Relaxed structures from a DFT study of AlMe3 adsorbed on AlN(0001), with three F for every four top Al atoms

They can include metastable forms and reference structures, such as a clean host or a free molecule. Learned potentials proposed many of the starting structures, and made any amorphous part.

A slab (Al49C3F9H18N48), relaxed in r2SCAN+rVV10 with the first 57 atoms held:
127
Lattice="10.7517 0 0 -5.3759 9.3113 0 0 0 32" pbc="T T F"
H 1.787 0.009 5
H -0.885 1.552 5
H 1.787 3.095 5
H 7.163 3.113 5
H 4.49 4.655 5
H 1.787 6.216 5
H 7.163 6.198 5
H -0.885 7.759 5
H 1.787 9.302 5
N 7.169 0.002 6.022
N 4.48 1.552 6.022
N 9.854 1.552 6.023
N 1.793 3.105 6.023
N 7.169 3.102 6.022
N -0.896 4.656 6.022
N 4.478 4.656 6.023
N -3.583 6.209 6.022
N 1.793 6.206 6.023
N -0.898 7.759 6.023
N 4.48 7.759 6.022
N -3.583 9.309 6.023
Al 3.621 0.064 6.586
Al 0.896 1.552 6.617
Al 6.199 1.552 6.586
Al 3.621 3.04 6.586
Al -1.755 3.167 6.586
Al 0.823 4.655 6.586
Al 6.272 4.656 6.617
Al -1.755 6.144 6.586
Al 3.621 6.271 6.586
Al 0.896 7.759 6.617
Al 6.199 7.759 6.586
Al 3.621 9.248 6.586
N 3.584 0 8.481
N 8.96 0 8.481
N 0.896 1.552 8.481
N 6.272 1.552 8.481
N -1.792 3.104 8.481
N 3.584 3.104 8.481
N 0.896 4.656 8.481
N 6.272 4.656 8.481
N -1.792 6.207 8.481
N 3.584 6.207 8.481
N -4.48 7.759 8.481
N 0.896 7.759 8.481
Al 1.792 0 9.069
Al 7.168 0 9.069
Al -0.896 1.552 9.069
Al 4.48 1.552 9.069
Al 1.792 3.104 9.069
Al 7.168 3.104 9.069
Al -0.896 4.656 9.069
Al 4.48 4.656 9.069
Al -3.584 6.207 9.069
Al 1.792 6.207 9.069
Al -0.896 7.759 9.069
Al 4.48 7.759 9.069
N 1.795 0.006 10.945
N 4.483 1.545 10.948
N 1.784 3.101 10.947
N 7.172 3.106 10.948
N 1.778 6.211 10.946
N -0.893 7.759 10.948
N 4.478 7.761 10.942
N -0.895 1.551 10.954
N -0.899 4.654 10.951
N 4.481 4.657 10.969
N -3.576 6.207 10.954
N 1.793 9.307 10.952
Al 3.57 3.079 11.535
Al 6.293 4.653 11.54
Al 3.561 6.231 11.536
Al 8.962 -0.001 11.581
Al 0.894 1.548 11.581
Al 6.278 1.55 11.572
Al -1.786 3.104 11.585
Al 0.886 4.654 11.577
Al -1.773 6.208 11.571
Al -4.482 7.771 11.552
Al 0.888 7.764 11.586
Al -1.789 9.304 11.58
N 0.906 1.547 13.45
N 6.284 1.563 13.441
N 3.584 3.1 13.426
N 6.265 4.67 13.444
N 3.557 6.207 13.426
N -4.48 7.763 13.418
N -1.794 3.108 13.466
N 0.88 4.651 13.452
N -1.785 6.208 13.465
N 0.885 7.761 13.46
N -1.78 9.308 13.459
N 3.598 9.29 13.459
Al 4.462 4.661 13.751
Al -3.593 6.234 13.958
Al 1.796 0.002 14.076
Al 7.183 0.005 14.068
Al 9.863 1.536 14.075
Al 4.497 1.552 14.067
Al 1.788 3.098 14.067
Al 7.171 3.091 14.09
Al -0.896 4.647 14.11
Al 1.769 6.205 14.073
Al 4.492 7.746 14.087
Al -0.891 7.769 14.11
F 7.132 0.018 15.727
F -0.869 1.575 15.732
F 4.501 1.618 15.723
F 1.845 3.165 15.724
F 7.132 3.333 15.737
F -3.382 6.202 15.706
F 1.702 6.189 15.736
F 4.619 7.408 15.706
F -3.532 9.137 15.728
H -0.237 3.642 15.944
H -0.2 8.758 15.93
C -0.845 4.531 16.181
C -0.838 7.894 16.183
Al -1.874 6.217 16.662
H -1.617 4.012 16.768
H -0.092 4.99 16.845
H -1.6 8.434 16.763
H -0.089 7.435 16.853
C -2.367 6.214 18.515
H -2.961 5.33 18.759
H -2.976 7.09 18.754
H -1.505 6.223 19.187

A slab (Al49C3F9H18N48), relaxed in r2SCAN+rVV10 with the first 57 atoms held:
127
Lattice="10.7517 0 0 -5.3759 9.3113 0 0 0 32" pbc="T T F"
H 1.787 0.009 5
H -0.885 1.552 5
H 1.787 3.095 5
H 7.163 3.113 5
H 4.49 4.655 5
H 1.787 6.216 5
H 7.163 6.198 5
H -0.885 7.759 5
H 1.787 9.302 5
N 7.169 0.002 6.022
N 4.48 1.552 6.022
N 9.854 1.552 6.023
N 1.793 3.105 6.023
N 7.169 3.102 6.022
N -0.896 4.656 6.022
N 4.478 4.656 6.023
N -3.583 6.209 6.022
N 1.793 6.206 6.023
N -0.898 7.759 6.023
N 4.48 7.759 6.022
N -3.583 9.309 6.023
Al 3.621 0.064 6.586
Al 0.896 1.552 6.617
Al 6.199 1.552 6.586
Al 3.621 3.04 6.586
Al -1.755 3.167 6.586
Al 0.823 4.655 6.586
Al 6.272 4.656 6.617
Al -1.755 6.144 6.586
Al 3.621 6.271 6.586
Al 0.896 7.759 6.617
Al 6.199 7.759 6.586
Al 3.621 9.248 6.586
N 3.584 0 8.481
N 8.96 0 8.481
N 0.896 1.552 8.481
N 6.272 1.552 8.481
N -1.792 3.104 8.481
N 3.584 3.104 8.481
N 0.896 4.656 8.481
N 6.272 4.656 8.481
N -1.792 6.207 8.481
N 3.584 6.207 8.481
N -4.48 7.759 8.481
N 0.896 7.759 8.481
Al 1.792 0 9.069
Al 7.168 0 9.069
Al -0.896 1.552 9.069
Al 4.48 1.552 9.069
Al 1.792 3.104 9.069
Al 7.168 3.104 9.069
Al -0.896 4.656 9.069
Al 4.48 4.656 9.069
Al -3.584 6.207 9.069
Al 1.792 6.207 9.069
Al -0.896 7.759 9.069
Al 4.48 7.759 9.069
N 1.785 0.001 10.941
N 7.167 0.005 10.942
N 4.482 1.558 10.946
N 1.789 3.102 10.948
N 7.167 3.11 10.949
N 1.793 6.207 10.948
N 4.481 7.756 10.945
N -0.895 1.556 10.956
N -0.896 4.65 10.951
N 4.484 4.655 10.952
N 7.166 6.199 10.951
N -0.895 7.755 10.979
Al 3.568 0.026 11.534
Al 0.926 7.763 11.544
Al 0.901 1.552 11.569
Al 6.275 1.562 11.577
Al 3.58 3.108 11.576
Al 8.952 3.109 11.571
Al 0.895 4.652 11.579
Al 6.269 4.65 11.589
Al -1.804 6.177 11.555
Al 3.589 6.206 11.574
Al 6.269 7.755 11.575
Al 3.586 9.304 11.556
N 3.576 0.006 13.42
N 0.897 1.537 13.444
N 3.571 3.097 13.447
N 3.579 6.212 13.447
N 6.276 7.748 13.442
N 0.905 7.777 13.435
N 3.581 9.309 13.426
N 6.277 1.568 13.45
N -1.795 3.11 13.465
N 0.89 4.658 13.453
N 6.275 4.651 13.465
N -1.78 6.193 13.47
Al -0.894 7.773 13.726
Al 9.862 1.529 13.95
Al 7.177 0.02 14.076
Al 4.477 1.557 14.069
Al 1.79 3.096 14.082
Al 7.159 3.108 14.109
Al -0.877 4.638 14.117
Al 4.462 4.658 14.065
Al 1.805 6.208 14.064
Al 7.148 6.212 14.089
Al 4.482 7.757 14.084
Al -3.593 9.294 14.089
F 7.202 0.089 15.735
F 4.512 1.473 15.723
F 9.738 1.701 15.703
F 1.593 3.106 15.734
F 4.478 4.607 15.725
F -3.44 6.113 15.744
F 1.622 6.308 15.717
F 4.494 7.853 15.73
F -3.495 9.265 15.736
H 5.963 3.26 15.929
H -0.104 5.556 15.945
C 7.024 3.089 16.182
C -0.811 4.741 16.184
H 6.904 2.155 16.749
Al 8.987 2.991 16.668
H -0.073 4.256 16.847
H -1.57 5.276 16.77
H 7.076 3.955 16.866
C 9.212 2.58 18.526
H 8.705 1.647 18.783
H -0.482 2.447 18.766
H -1.932 3.359 19.185

A slab (Al48F9H9N48), relaxed in r2SCAN+rVV10 with the first 57 atoms held:
114
Lattice="10.7517 0 0 -5.3759 9.3113 0 0 0 28" pbc="T T F"
H 1.787 0.009 5
H -0.885 1.552 5
H 1.787 3.095 5
H 7.163 3.113 5
H 4.49 4.655 5
H 1.787 6.216 5
H 7.163 6.198 5
H -0.885 7.759 5
H 1.787 9.302 5
N 7.169 0.002 6.022
N 4.48 1.552 6.022
N 9.854 1.552 6.023
N 1.793 3.105 6.023
N 7.169 3.102 6.022
N -0.896 4.656 6.022
N 4.478 4.656 6.023
N -3.583 6.209 6.022
N 1.793 6.206 6.023
N -0.898 7.759 6.023
N 4.48 7.759 6.022
N -3.583 9.309 6.023
Al 3.621 0.064 6.586
Al 0.896 1.552 6.617
Al 6.199 1.552 6.586
Al 3.621 3.04 6.586
Al -1.755 3.167 6.586
Al 0.823 4.655 6.586
Al 6.272 4.656 6.617
Al -1.755 6.144 6.586
Al 3.621 6.271 6.586
Al 0.896 7.759 6.617
Al 6.199 7.759 6.586
Al 3.621 9.248 6.586
N 3.584 0 8.481
N 8.96 0 8.481
N 0.896 1.552 8.481
N 6.272 1.552 8.481
N -1.792 3.104 8.481
N 3.584 3.104 8.481
N 0.896 4.656 8.481
N 6.272 4.656 8.481
N -1.792 6.207 8.481
N 3.584 6.207 8.481
N -4.48 7.759 8.481
N 0.896 7.759 8.481
Al 1.792 0 9.069
Al 7.168 0 9.069
Al -0.896 1.552 9.069
Al 4.48 1.552 9.069
Al 1.792 3.104 9.069
Al 7.168 3.104 9.069
Al -0.896 4.656 9.069
Al 4.48 4.656 9.069
Al -3.584 6.207 9.069
Al 1.792 6.207 9.069
Al -0.896 7.759 9.069
Al 4.48 7.759 9.069
N 1.8 3.087 10.91
N -0.913 4.657 10.91
N 1.795 6.219 10.917
N 7.187 0.004 10.969
N 4.481 1.534 10.959
N -0.884 1.567 10.964
N 7.148 3.112 10.956
N 4.468 4.661 10.973
N 7.15 6.198 10.958
N -0.882 7.749 10.973
N 4.475 7.78 10.971
N -3.572 9.302 10.958
Al 3.57 3.081 11.547
Al 0.891 4.649 11.459
Al -1.805 6.183 11.549
Al 8.977 0.031 11.623
Al 6.273 1.548 11.592
Al 0.921 1.554 11.563
Al -1.804 3.127 11.552
Al 6.258 4.655 11.597
Al 3.562 6.234 11.567
Al 0.929 7.754 11.573
Al 6.268 7.759 11.593
Al -1.785 9.298 11.591
N 0.879 4.627 13.254
N 0.972 1.568 13.432
N 3.555 3.067 13.426
N -1.82 3.177 13.419
N -1.809 6.162 13.429
N 6.272 1.546 13.468
N 6.199 4.656 13.52
N 3.526 6.242 13.459
N 0.956 7.728 13.462
N 6.267 7.756 13.47
N -1.754 9.247 13.516
N 9.018 0.102 13.556
Al 4.369 4.656 13.885
Al -0.839 7.661 13.89
Al -0.799 1.728 13.995
Al 7.185 0.011 14.118
Al 4.487 1.543 14.097
Al 7.162 3.1 14.092
Al 1.751 3.205 14.069
Al -0.789 4.663 14.071
Al 1.707 6.061 14.11
Al 7.158 6.209 14.1
Al 4.48 7.779 14.116
Al -3.581 9.303 14.096
F -0.017 3.112 15.221
F 2.423 4.593 15.249
F 0.079 5.954 15.247
F 1.653 0.17 15.739
F 4.364 1.756 15.736
F 7.402 3.058 15.733
F -3.35 6.209 15.74
F 4.393 7.547 15.755
F 1.651 9.134 15.758

The free adsorbate (AlC3H9), relaxed in r2SCAN+rVV10:
13
AlC3H9
Al 0.021 0 -0.001
C -0.961 0.001 1.688
H -1.614 0.871 1.8
H -0.258 0.039 2.529
H -1.566 -0.897 1.833
C 0.476 -1.698 -0.851
H -0.386 -2.081 -1.41
H 0.728 -2.474 -0.123
H 1.301 -1.624 -1.563
C 0.506 1.697 -0.838
H 1.389 1.629 -1.477
H -0.313 2.044 -1.479
H 0.677 2.493 -0.109
